Relaxed structures from a DFT study of interstitial Si in SiC (P63mc)

They can include metastable forms and reference structures, such as a clean host or a free molecule. Learned potentials proposed many of the starting structures, and made any amorphous part.

A periodic cell (C80Si81, charge +4), relaxed in HSE06:
161
Lattice="-6.1558 10.6622 0 7.6948 -2.6655 -10.0772 -12.3116 -5.3311 0" pbc="T T T"
Si 0.008 -5.327 -10.075
Si -4.616 -2.661 -10.072
Si -1.531 -2.66 -10.075
Si -6.156 0 -10.069
Si -3.077 -0.001 -10.068
Si -7.691 2.664 -10.072
Si -4.616 2.668 -10.068
Si -1.541 2.661 -10.072
C -6.154 -5.347 -8.179
C -3.016 -5.295 -8.222
C -7.695 -2.669 -8.185
C -4.617 -2.67 -8.183
C -1.53 -2.658 -8.188
C 1.546 -2.663 -8.186
C 4.635 -2.655 -8.175
C -9.237 0.002 -8.186
C -6.157 0 -8.184
C -3.081 -0.003 -8.185
C -0.008 0.003 -8.188
C 3.017 0.035 -8.22
C -10.786 2.674 -8.18
C -7.698 2.668 -8.183
C -4.617 2.667 -8.186
C -1.543 2.657 -8.186
C 1.534 2.664 -8.193
C -6.144 5.335 -8.187
C -3.072 5.336 -8.185
C -0.001 5.26 -8.221
Si -4.509 -6.157 -7.722
Si 4.511 -0.825 -7.724
Si 0.001 6.984 -7.724
Si 0 -3.554 -7.556
Si -3.063 -3.521 -7.562
Si -7.688 -0.884 -7.555
Si -4.617 -0.882 -7.554
Si -1.543 -0.883 -7.557
Si 1.504 -0.894 -7.562
Si -9.21 1.765 -7.551
Si -6.149 1.775 -7.554
Si -3.082 1.771 -7.555
Si -0.005 1.775 -7.557
Si 3.067 1.804 -7.564
Si -7.659 4.439 -7.561
Si -4.615 4.439 -7.556
Si -1.561 4.415 -7.561
Si 1.557 4.421 -7.563
Si -6.154 -3.527 -7.55
Si -3.1 7.096 -7.55
Si -12.314 3.553 -6.349
C -7.631 -6.255 -5.681
C -9.223 -3.557 -5.669
C -3.09 -3.561 -5.669
C -6.154 -3.517 -5.657
C -10.771 -0.878 -5.669
C -7.691 -0.886 -5.662
C -4.611 -0.88 -5.662
C -1.537 -0.891 -5.663
C 1.551 -0.895 -5.669
C -12.311 1.85 -5.683
C -9.202 1.76 -5.659
C -6.149 1.775 -5.662
C -3.073 1.783 -5.663
C 0.003 1.778 -5.663
C -10.838 4.405 -5.684
C -7.708 4.436 -5.669
C -4.625 4.436 -5.663
C -1.539 4.457 -5.668
C -6.165 7.106 -5.663
C -3.112 7.089 -5.656
Si -1.538 -2.662 -5.036
Si -7.705 -2.641 -5.024
Si -4.6 -2.634 -5.025
Si -9.218 -0.021 -5.024
Si -6.149 0.003 -5.032
Si -3.072 0.007 -5.039
Si -0.005 0.002 -5.04
Si 3.033 0.026 -5.029
Si -7.661 2.664 -5.026
Si -4.612 2.66 -5.036
Si -1.538 2.66 -5.04
Si 1.531 2.661 -5.035
Si -6.154 5.333 -5.036
Si -3.098 5.303 -5.025
Si -0.001 5.279 -5.029
Si -9.189 5.358 -5.029
Si -4.65 7.996 -5.026
Si -6.154 -5.173 -4.912
Si -10.636 2.588 -4.912
Si -1.677 7.917 -4.912
C -9.217 -5.339 -3.16
C -10.767 -2.662 -3.15
C -12.311 0.018 -3.159
C -3.076 0.002 -3.151
C 0.004 -0.002 -3.153
C -1.537 2.671 -3.153
C -9.251 5.321 -3.162
C -6.158 5.33 -3.154
C -7.692 -2.664 -3.146
C -4.615 -2.663 -3.145
C -9.231 0.002 -3.146
C -6.154 0 -3.147
C -13.858 2.662 -3.102
C -10.767 2.661 -3.103
C -7.694 2.665 -3.148
C -4.617 2.665 -3.147
C -12.311 5.34 -3.102
C -3.08 5.329 -3.144
C -7.699 7.994 -3.149
C -4.62 7.996 -3.145
Si -10.775 -4.441 -2.53
Si -7.707 -4.423 -2.49
Si -12.311 -1.78 -2.529
Si -9.226 -1.772 -2.518
Si -6.153 -1.77 -2.512
Si -3.076 -1.771 -2.524
Si -13.86 0.867 -2.491
Si -10.763 0.868 -2.49
Si -7.687 0.888 -2.512
Si -4.616 0.888 -2.526
Si -1.538 0.89 -2.541
Si -15.413 3.557 -2.491
Si -12.311 3.555 -2.485
Si -9.211 3.556 -2.491
Si -6.155 3.555 -2.524
Si -3.081 3.55 -2.524
Si -10.757 6.239 -2.49
Si -7.692 6.217 -2.53
Si -4.623 6.216 -2.514
Si -6.161 8.884 -2.524
C -10.767 -4.442 -0.628
C -12.307 -1.772 -0.628
C -9.219 -1.769 -0.631
C -6.152 -1.776 -0.621
C -13.85 0.886 -0.613
C -10.773 0.885 -0.612
C -7.691 0.891 -0.621
C -4.617 0.89 -0.622
C -1.536 0.89 -0.637
C -15.392 3.556 -0.613
C -12.312 3.554 -0.614
C -9.235 3.554 -0.615
C -6.166 3.559 -0.634
C -3.079 3.555 -0.621
C -13.853 6.222 -0.612
C -10.77 6.222 -0.612
C -7.701 6.205 -0.639
C -4.618 6.219 -0.621
C -9.232 8.886 -0.621
C -6.158 8.882 -0.623
Si -3.075 0.003 -0.052
Si 0 0.001 -0.054
Si -1.538 2.666 -0.053
Si -10.749 -2.652 -0.048
Si -6.158 -0.002 -0.004
Si -7.697 2.665 0.001
Si -4.637 2.676 -0.047
Si -6.158 5.329 -0.01
Si -3.08 5.334 -0.001
Si -10.776 7.999 0.001
Si -7.697 7.973 -0.048
Si -4.616 7.993 -0.001

A periodic cell (C80Si81, charge +3, net moment 1 μB), relaxed in HSE06:
161
Lattice="-6.1558 10.6622 0 7.6948 -2.6655 -10.0772 -12.3116 -5.3311 0" pbc="T T T"
Si -7.689 -2.661 -10.074
Si 4.605 -2.658 -10.058
Si -10.76 2.673 -10.056
Si -3.107 5.315 -10.051
Si 0 5.318 -10.058
Si -6.155 -5.3 -10.05
Si -9.206 -0.014 -10.049
C -6.156 -5.328 -8.178
C -3.081 -5.339 -8.197
C -7.696 -2.665 -8.188
C -4.624 -2.668 -8.197
C -1.539 -2.665 -8.167
C 1.547 -2.669 -8.203
C 4.617 -2.665 -8.186
C -9.231 0 -8.178
C -6.162 0.001 -8.193
C -3.077 0.001 -8.166
C -0.001 0 -8.167
C 3.083 -0.001 -8.199
C -10.771 2.666 -8.186
C -7.698 2.666 -8.194
C -4.623 2.668 -8.195
C -1.538 2.675 -8.203
C 1.54 2.672 -8.198
C -6.158 5.326 -8.195
C -3.082 5.329 -8.178
C 0 5.331 -8.186
Si -4.618 -6.221 -7.555
Si -6.163 -3.552 -7.555
Si -3.098 -3.567 -7.587
Si 0.018 -3.567 -7.588
Si -7.696 -0.891 -7.553
Si -4.638 -0.897 -7.585
Si -1.54 -0.888 -7.593
Si 1.559 -0.898 -7.587
Si 4.619 -0.887 -7.556
Si -9.23 1.778 -7.552
Si -6.161 1.777 -7.564
Si -3.081 1.8 -7.588
Si 0.001 1.8 -7.587
Si 3.079 1.779 -7.566
Si -7.697 4.439 -7.564
Si -4.622 4.44 -7.558
Si -1.539 4.447 -7.557
Si 1.542 4.446 -7.555
Si -3.075 7.106 -7.557
Si 0.002 7.109 -7.554
C -7.688 -6.223 -5.666
C -9.237 -3.555 -5.669
C -6.163 -3.557 -5.66
C -3.116 -3.58 -5.686
C -10.772 -0.879 -5.664
C -7.706 -0.891 -5.662
C -4.658 -0.907 -5.685
C 1.578 -0.907 -5.688
C -12.311 1.777 -5.665
C -9.234 1.779 -5.662
C -6.158 1.777 -5.666
C -3.08 1.82 -5.687
C 0.003 1.821 -5.687
C -10.778 4.435 -5.664
C -7.695 4.442 -5.666
C -4.615 4.444 -5.665
C -1.537 4.448 -5.663
C -6.12 7.086 -5.687
C -3.072 7.108 -5.664
C -1.54 -0.888 -5.58
Si -1.541 -2.85 -5.149
Si -3.239 0.092 -5.149
Si 0.159 0.093 -5.15
Si -9.205 -5.326 -5.046
Si -6.155 -5.337 -5.04
Si -7.701 -2.665 -5.04
Si -4.639 -2.677 -5.046
Si -10.754 -2.641 -5.044
Si -12.308 0.008 -5.039
Si -9.237 0.007 -5.039
Si -6.188 0.005 -5.043
Si -13.842 2.665 -5.039
Si -10.773 2.661 -5.038
Si -7.7 2.664 -5.041
Si -4.636 2.682 -5.045
Si -1.538 2.689 -5.046
Si -9.245 5.301 -5.043
Si -6.151 5.308 -5.044
Si -3.075 5.333 -5.041
Si -4.597 7.987 -5.047
Si -1.54 -0.889 -3.744
C -9.239 -5.342 -3.158
C -10.784 -2.662 -3.155
C -7.711 -2.671 -3.152
C -4.653 -2.686 -3.153
C -12.306 0.011 -3.151
C -6.156 -0.01 -3.154
C -3.055 -0.013 -3.191
C -0.025 -0.013 -3.192
C -13.841 2.664 -3.152
C -4.608 2.67 -3.155
C -1.538 2.704 -3.153
C -12.322 5.322 -3.152
C -9.242 5.337 -3.154
C -6.148 5.337 -3.155
C -3.072 5.335 -3.155
C -7.696 8.024 -3.191
C -4.584 7.979 -3.154
C -9.234 0.001 -3.149
C -10.768 2.669 -3.149
C -7.692 2.667 -3.15
Si -10.73 -4.417 -2.526
Si -7.696 -4.445 -2.518
Si -9.236 -1.77 -2.515
Si -6.191 -1.783 -2.513
Si -12.299 -1.746 -2.512
Si -13.844 0.892 -2.519
Si -10.768 0.895 -2.517
Si -7.703 0.891 -2.516
Si -4.662 0.913 -2.528
Si -12.307 3.548 -2.516
Si -9.235 3.548 -2.516
Si -15.357 3.55 -2.511
Si -6.161 3.551 -2.513
Si -3.087 3.58 -2.511
Si -10.795 6.193 -2.512
Si -7.696 6.17 -2.528
Si -4.599 6.199 -2.51
Si -3.208 -1.852 -2.406
Si -1.538 1.037 -2.406
Si -6.027 8.812 -2.406
C -10.78 -4.447 -0.645
C -12.313 -1.774 -0.624
C -9.238 -1.776 -0.62
C -6.161 -1.781 -0.625
C -13.851 0.89 -0.627
C -10.771 0.891 -0.619
C -7.694 0.889 -0.621
C -4.609 0.885 -0.646
C -1.539 0.899 -0.587
C -15.388 3.553 -0.624
C -12.309 3.552 -0.619
C -9.232 3.556 -0.621
C -6.157 3.554 -0.621
C -3.076 3.558 -0.624
C -13.856 6.217 -0.629
C -10.779 6.219 -0.625
C -7.694 6.229 -0.646
C -4.613 6.22 -0.624
C -9.244 8.88 -0.587
C -6.147 8.881 -0.588
Si -10.776 -2.663 -0.006
Si -7.703 -2.672 -0.004
Si -12.314 0.006 -0.008
Si -9.236 0.003 -0.004
Si -6.157 -0.005 -0.013
Si -13.848 2.664 -0.002
Si -10.771 2.665 -0.004
Si -7.697 2.665 -0.003
Si -4.613 2.671 -0.006
Si -15.388 5.327 -0.002
Si -12.321 5.327 -0.004
Si -9.239 5.334 -0.012
Si -6.149 5.333 -0.006

A periodic cell (C80Si81, charge +2), relaxed in HSE06:
161
Lattice="-6.1558 10.6622 0 7.6948 -2.6655 -10.0772 -12.3116 -5.3311 0" pbc="T T T"
Si 0.003 -5.325 -10.072
Si -4.614 -2.668 -10.071
Si -1.534 -2.665 -10.072
Si -6.159 -0.002 -10.067
Si -3.074 0 -10.066
Si 0.004 -0.001 -10.073
Si -7.695 2.669 -10.07
Si -4.615 2.668 -10.067
Si -1.533 2.667 -10.067
C -6.155 -5.274 -8.246
C -3.057 -5.319 -8.208
C -7.701 -2.66 -8.188
C -4.611 -2.657 -8.184
C -1.54 -2.663 -8.186
C 1.528 -2.664 -8.19
C 4.567 -2.693 -8.247
C -9.232 -0.007 -8.188
C -6.155 0 -8.184
C -3.075 0.004 -8.185
C 0 0.001 -8.186
C 3.058 0.011 -8.211
C -10.723 2.638 -8.246
C -7.684 2.667 -8.184
C -4.614 2.663 -8.186
C -1.536 2.666 -8.184
C 1.54 2.666 -8.189
C -6.154 5.332 -8.185
C -3.082 5.323 -8.187
C 0 5.31 -8.21
Si -4.601 -6.21 -7.691
Si 4.601 -0.88 -7.692
Si 0 7.091 -7.692
Si -0.007 -3.553 -7.561
Si -6.156 -3.529 -7.583
Si -3.076 -3.548 -7.564
Si -7.694 -0.889 -7.561
Si -4.611 -0.881 -7.558
Si -1.538 -0.887 -7.559
Si 1.533 -0.89 -7.567
Si -9.212 1.765 -7.583
Si -6.148 1.776 -7.558
Si -3.073 1.779 -7.557
Si 0.002 1.777 -7.56
Si 3.076 1.781 -7.568
Si -7.689 4.443 -7.564
Si -4.62 4.437 -7.56
Si -1.542 4.44 -7.565
Si 1.542 4.439 -7.567
Si -3.102 7.096 -7.585
Si -12.312 3.554 -6.236
C -9.224 -3.56 -5.667
C -3.09 -3.563 -5.666
C -6.155 -3.508 -5.672
C -10.773 -0.878 -5.667
C -7.691 -0.887 -5.666
C -4.61 -0.877 -5.664
C -1.536 -0.891 -5.666
C 1.552 -0.893 -5.667
C -9.194 1.756 -5.671
C -6.147 1.774 -5.665
C -3.071 1.784 -5.665
C 0.004 1.778 -5.666
C -7.708 4.438 -5.664
C -4.627 4.435 -5.667
C -1.536 4.457 -5.666
C -6.168 7.105 -5.666
C -3.12 7.085 -5.674
C -7.678 -6.228 -5.641
C -12.311 1.797 -5.641
C -10.79 4.433 -5.64
Si -1.542 -2.665 -5.042
Si -7.706 -2.644 -5.033
Si -4.602 -2.637 -5.035
Si -9.22 -0.02 -5.033
Si -6.151 0.002 -5.038
Si -3.07 0.008 -5.042
Si -0.001 0.002 -5.043
Si 3.047 0.018 -5.013
Si -7.663 2.665 -5.033
Si -4.612 2.661 -5.043
Si -1.534 2.665 -5.042
Si 1.536 2.663 -5.042
Si -9.203 5.35 -5.011
Si -6.158 5.332 -5.039
Si -3.096 5.305 -5.036
Si 0 5.296 -5.013
Si -4.648 7.996 -5.036
Si -6.154 -5.158 -4.908
Si -10.622 2.581 -4.907
Si -1.691 7.91 -4.909
C -10.767 -2.662 -3.158
C -4.617 -2.664 -3.151
C -6.157 -0.001 -3.154
C -3.077 0.002 -3.156
C 0.003 0 -3.157
C -4.618 2.666 -3.159
C -1.536 2.669 -3.156
C -6.156 5.331 -3.155
C -3.08 5.331 -3.152
C -7.697 7.993 -3.159
C -4.619 7.995 -3.152
C -9.229 -5.332 -3.141
C -7.693 -2.664 -3.148
C -12.31 0.005 -3.14
C -9.232 0.001 -3.149
C -13.863 2.658 -3.095
C -10.76 2.66 -3.095
C -7.693 2.666 -3.149
C -12.311 5.345 -3.095
C -9.236 5.329 -3.138
Si -10.777 -4.436 -2.524
Si -7.712 -4.424 -2.485
Si -12.308 -1.783 -2.524
Si -9.231 -1.775 -2.517
Si -6.154 -1.771 -2.515
Si -3.075 -1.775 -2.529
Si -13.858 0.862 -2.488
Si -10.765 0.865 -2.485
Si -7.689 0.888 -2.514
Si -4.619 0.891 -2.531
Si -1.539 0.889 -2.531
Si -15.416 3.561 -2.487
Si -12.312 3.554 -2.489
Si -9.207 3.561 -2.485
Si -6.152 3.556 -2.522
Si -3.083 3.55 -2.529
Si -10.753 6.239 -2.486
Si -7.686 6.222 -2.517
Si -4.621 6.217 -2.517
Si -6.162 8.883 -2.529
C -10.763 -4.436 -0.638
C -12.301 -1.772 -0.638
C -9.225 -1.772 -0.629
C -6.154 -1.777 -0.623
C -13.851 0.884 -0.61
C -10.771 0.887 -0.609
C -7.696 0.891 -0.623
C -4.626 0.894 -0.643
C -1.538 0.889 -0.637
C -15.394 3.556 -0.609
C -12.312 3.553 -0.614
C -9.23 3.556 -0.609
C -6.161 3.558 -0.632
C -3.086 3.558 -0.641
C -13.851 6.223 -0.609
C -10.768 6.22 -0.61
C -7.694 6.213 -0.629
C -4.617 6.219 -0.626
C -9.233 8.876 -0.641
C -6.157 8.876 -0.642
Si -3.094 -0.008 -0.05
Si -10.761 -2.659 -0.023
Si -6.158 0.002 -0.006
Si 0.014 -0.008 -0.048
Si -4.627 2.67 -0.028
Si -1.539 2.682 -0.048
Si -6.155 5.33 -0.003
Si -3.084 5.328 -0.001
Si -10.772 7.999 0.001
Si -7.695 7.987 -0.026
Si -4.622 7.993 -0.001

A periodic cell (C80Si81, charge +1, net moment 1 μB), relaxed in HSE06:
161
Lattice="-6.1558 10.6622 0 7.6948 -2.6655 -10.0772 -12.3116 -5.3311 0" pbc="T T T"
Si 0.003 -5.328 -10.074
Si -4.613 -2.669 -10.073
Si -1.535 -2.667 -10.073
Si -6.159 -0.004 -10.067
Si -3.073 -0.002 -10.069
Si 0.004 -0.001 -10.074
Si -7.694 2.668 -10.073
Si -4.615 2.666 -10.068
Si -1.533 2.666 -10.069
C -6.155 -5.273 -8.25
C 4.567 -2.695 -8.25
C -3.061 -5.321 -8.206
C -7.701 -2.661 -8.188
C -4.61 -2.657 -8.186
C -1.54 -2.664 -8.185
C 1.528 -2.665 -8.191
C -9.232 -0.007 -8.189
C -6.156 -0.001 -8.182
C -3.074 0.003 -8.185
C 0.001 0 -8.186
C 3.063 0.008 -8.209
C -10.725 2.639 -8.244
C -7.684 2.667 -8.186
C -4.613 2.662 -8.185
C -1.535 2.667 -8.184
C 1.54 2.665 -8.19
C -6.154 5.332 -8.186
C -3.082 5.322 -8.188
C 0 5.313 -8.208
Si -4.609 -6.212 -7.678
Si 4.611 -0.885 -7.683
Si -0.002 7.099 -7.679
Si -0.007 -3.554 -7.559
Si -6.155 -3.53 -7.583
Si -3.077 -3.55 -7.561
Si -7.695 -0.889 -7.558
Si -4.611 -0.882 -7.556
Si -1.537 -0.887 -7.557
Si 1.535 -0.89 -7.563
Si -9.212 1.766 -7.581
Si -6.148 1.776 -7.555
Si -3.073 1.779 -7.556
Si 0.002 1.777 -7.559
Si 3.076 1.779 -7.564
Si -7.69 4.442 -7.562
Si -4.62 4.437 -7.558
Si -1.541 4.441 -7.562
Si 1.541 4.44 -7.565
Si -3.101 7.096 -7.584
Si -12.313 3.555 -6.208
C -9.227 -3.56 -5.666
C -3.091 -3.564 -5.664
C -6.153 -3.506 -5.676
C -10.773 -0.877 -5.667
C -7.693 -0.888 -5.664
C -4.609 -0.878 -5.664
C -1.538 -0.891 -5.665
C 1.548 -0.89 -5.665
C -9.186 1.754 -5.675
C -6.145 1.774 -5.663
C -3.069 1.785 -5.665
C 0.004 1.779 -5.666
C -7.705 4.439 -5.664
C -4.626 4.435 -5.665
C -1.535 4.46 -5.664
C -6.168 7.106 -5.666
C -3.125 7.084 -5.677
C -7.685 -6.226 -5.636
C -12.313 1.797 -5.635
C -10.787 4.435 -5.636
Si -9.26 -5.317 -5.005
Si -1.544 -2.667 -5.041
Si -7.705 -2.649 -5.031
Si -4.603 -2.639 -5.035
Si -12.307 -0.028 -5.007
Si -9.224 -0.017 -5.032
Si -6.152 0 -5.037
Si -3.071 0.009 -5.041
Si -0.002 0.003 -5.042
Si -7.665 2.667 -5.032
Si -4.612 2.661 -5.041
Si -1.532 2.668 -5.04
Si 1.535 2.665 -5.041
Si -9.204 5.344 -5.005
Si -6.158 5.333 -5.038
Si -3.095 5.308 -5.036
Si -4.647 7.998 -5.034
Si -6.173 -5.152 -4.904
Si -10.612 2.577 -4.9
Si -1.708 7.922 -4.906
C -10.767 -2.662 -3.158
C -4.618 -2.666 -3.151
C -6.157 -0.001 -3.154
C -3.078 0.001 -3.156
C 0.002 0.001 -3.156
C -4.617 2.667 -3.159
C -1.537 2.669 -3.155
C -6.156 5.33 -3.153
C -3.079 5.333 -3.152
C -7.697 7.995 -3.159
C -4.621 7.995 -3.151
C -9.232 -5.332 -3.135
C -7.693 -2.664 -3.148
C -12.311 0.004 -3.138
C -9.231 0.001 -3.147
C -13.862 2.659 -3.093
C -10.76 2.661 -3.09
C -7.691 2.665 -3.147
C -12.309 5.342 -3.092
C -9.233 5.332 -3.135
Si -10.775 -4.437 -2.524
Si -7.712 -4.426 -2.493
Si -12.308 -1.781 -2.527
Si -9.229 -1.776 -2.517
Si -6.155 -1.772 -2.519
Si -3.076 -1.778 -2.531
Si -13.854 0.864 -2.489
Si -10.768 0.868 -2.493
Si -7.689 0.887 -2.515
Si -4.62 0.891 -2.534
Si -1.54 0.889 -2.533
Si -15.416 3.561 -2.494
Si -12.307 3.551 -2.489
Si -9.211 3.563 -2.491
Si -6.151 3.554 -2.523
Si -3.082 3.552 -2.531
Si -10.752 6.233 -2.488
Si -7.687 6.223 -2.52
Si -4.621 6.217 -2.52
Si -6.161 8.883 -2.53
C -10.764 -4.437 -0.637
C -12.3 -1.774 -0.64
C -9.226 -1.774 -0.628
C -6.153 -1.778 -0.624
C -13.851 0.882 -0.609
C -10.77 0.885 -0.611
C -7.696 0.889 -0.623
C -4.626 0.893 -0.644
C -1.539 0.888 -0.638
C -15.394 3.554 -0.611
C -12.312 3.551 -0.612
C -9.229 3.555 -0.61
C -6.16 3.556 -0.631
C -3.087 3.557 -0.643
C -13.85 6.221 -0.611
C -10.768 6.218 -0.61
C -7.692 6.213 -0.629
C -4.617 6.218 -0.627
C -9.233 8.874 -0.642
C -6.157 8.876 -0.641
Si -3.094 -0.009 -0.051
Si -1.539 2.682 -0.05
Si -10.762 -2.661 -0.021
Si -6.158 0.001 -0.007
Si 0.013 -0.009 -0.046
Si -4.625 2.668 -0.026
Si -6.155 5.329 -0.004
Si -3.084 5.328 -0.001
Si -10.772 7.997 -0.001
Si -7.695 7.987 -0.024
Si -4.621 7.992 -0.002

A periodic cell (C80Si81, charge +1, net moment 1 μB), relaxed in HSE06:
161
Lattice="-6.1558 10.6622 0 7.6948 -2.6655 -10.0772 -12.3116 -5.3311 0" pbc="T T T"
Si 0.004 -5.327 -10.076
Si -6.19 -0.015 -10.067
Si -3.071 -0.022 -10.067
Si 0.031 -0.019 -10.05
Si 1.546 2.661 -10.07
Si -3.076 5.333 -10.074
Si -0.002 5.335 -10.075
Si -4.688 2.641 -9.947
Si -1.466 2.641 -9.947
C -6.156 -5.329 -8.199
C -3.077 -5.326 -8.199
C -7.702 -2.662 -8.201
C -1.531 -2.658 -8.201
C 1.543 -2.669 -8.19
C 4.615 -2.669 -8.197
C -4.618 -2.648 -8.202
C -9.239 -0.001 -8.192
C -6.179 0.008 -8.189
C -3.067 0.01 -8.192
C 0.016 -0.005 -8.166
C 3.08 -0.001 -8.189
C -10.775 2.66 -8.203
C -7.7 2.669 -8.191
C 1.542 2.664 -8.181
C -6.152 5.335 -8.189
C -3.077 5.329 -8.183
C -0.003 5.33 -8.189
C -4.64 2.656 -8.11
C -1.512 2.655 -8.109
Si -4.616 -6.227 -7.59
Si -6.162 -3.544 -7.594
Si -3.071 -3.54 -7.594
Si 0.003 -3.549 -7.56
Si -7.705 -0.891 -7.558
Si -4.623 -0.852 -7.6
Si -1.531 -0.886 -7.555
Si 4.615 -0.892 -7.573
Si -9.237 1.775 -7.566
Si 3.081 1.775 -7.558
Si -7.693 4.446 -7.57
Si 1.538 4.443 -7.555
Si -3.077 7.107 -7.555
Si -0.004 7.107 -7.567
Si 1.55 -0.895 -7.547
Si -6.185 1.773 -7.526
Si -3.075 1.775 -7.527
Si 0.026 1.765 -7.516
Si -4.621 4.454 -7.535
Si -1.535 4.451 -7.535
C -7.696 -6.222 -5.674
C -9.229 -3.553 -5.662
C -6.159 -3.523 -5.702
C -3.072 -3.517 -5.703
C -10.773 -0.888 -5.66
C -7.695 -0.885 -5.664
C -1.537 -0.875 -5.66
C 1.548 -0.888 -5.654
C -4.619 -0.79 -5.729
C -12.32 1.771 -5.678
C -9.229 1.772 -5.676
C -10.771 4.416 -5.698
C -7.694 4.45 -5.672
C -1.541 4.451 -5.651
C -6.156 7.117 -5.664
C -3.078 7.112 -5.663
C -6.173 1.796 -5.647
C -3.074 1.798 -5.647
C 0.011 1.777 -5.636
C -4.623 4.457 -5.648
Si -4.617 -2.536 -5.201
Si -6.148 -5.334 -5.124
Si -10.775 2.632 -5.067
Si -9.242 5.336 -5.123
Si -9.226 -5.328 -5.038
Si -10.765 -2.663 -5.03
Si -7.699 -2.658 -5.048
Si -1.532 -2.651 -5.048
Si -9.234 -0.001 -5.04
Si -6.171 0.029 -5.043
Si -3.068 0.031 -5.042
Si 0.009 0.002 -5.03
Si -7.709 2.674 -5.036
Si -4.624 2.679 -5.03
Si -1.532 2.676 -5.029
Si -6.163 5.344 -5.034
Si -3.08 5.339 -5.031
Si -0.001 5.331 -5.036
Si -4.613 7.999 -5.036
Si -1.538 7.992 -5.045
Si -10.772 6.478 -3.484
C -4.615 -2.442 -3.274
C -7.68 -2.667 -3.153
C -9.222 -0.016 -3.151
C -6.164 0.03 -3.155
C -3.067 0.034 -3.155
C -10.774 2.574 -3.199
C -13.855 2.656 -3.157
C -7.703 2.673 -3.151
C -12.297 5.337 -3.171
C -9.247 5.348 -3.172
C -7.702 8.006 -3.153
C -9.211 -5.331 -3.146
C -10.763 -2.667 -3.144
C -12.321 -0.017 -3.149
C 0.008 0.001 -3.145
C -4.624 2.679 -3.146
C -1.537 2.673 -3.145
C -6.18 5.339 -3.144
C -3.089 5.333 -3.146
C -4.619 7.999 -3.149
Si -10.763 -4.443 -2.519
Si -7.689 -4.431 -2.503
Si -12.311 -1.783 -2.518
Si -9.225 -1.782 -2.518
Si -6.173 -1.731 -2.531
Si -3.057 -1.727 -2.532
Si -10.773 0.841 -2.533
Si -13.857 0.879 -2.521
Si -7.699 0.898 -2.52
Si -4.617 0.906 -2.521
Si -1.53 0.903 -2.521
Si -15.386 3.55 -2.52
Si -12.285 3.473 -2.517
Si -9.27 3.484 -2.51
Si -6.167 3.559 -2.513
Si -3.081 3.557 -2.518
Si -7.699 6.24 -2.502
Si -4.626 6.223 -2.518
Si -6.153 8.889 -2.519
Si -10.776 5.088 -1.821
C -10.772 -4.444 -0.627
C -12.31 -1.78 -0.626
C -9.226 -1.78 -0.626
C -6.147 -1.788 -0.638
C -13.857 0.883 -0.628
C -10.769 0.877 -0.635
C -7.686 0.882 -0.626
C -4.616 0.889 -0.628
C -1.54 0.885 -0.629
C -12.338 3.535 -0.595
C -9.202 3.535 -0.592
C -15.4 3.554 -0.628
C -6.152 3.554 -0.619
C -3.078 3.552 -0.626
C -13.845 6.217 -0.609
C -7.7 6.218 -0.608
C -4.623 6.22 -0.626
C -9.24 8.876 -0.64
C -6.162 8.882 -0.628
C -10.772 6.17 -0.42
Si -10.77 -2.666 -0.01
Si -12.314 -0.001 -0.014
Si -9.226 -0.002 -0.009
Si -6.147 -0.004 -0.002
Si -3.081 -0.001 -0.007
Si -0.002 -0.003 -0.01
Si -4.613 2.664 -0.002
Si -1.54 2.664 -0.01
Si -15.4 5.327 0
Si -3.085 5.328 -0.01
Si -4.625 7.994 -0.002
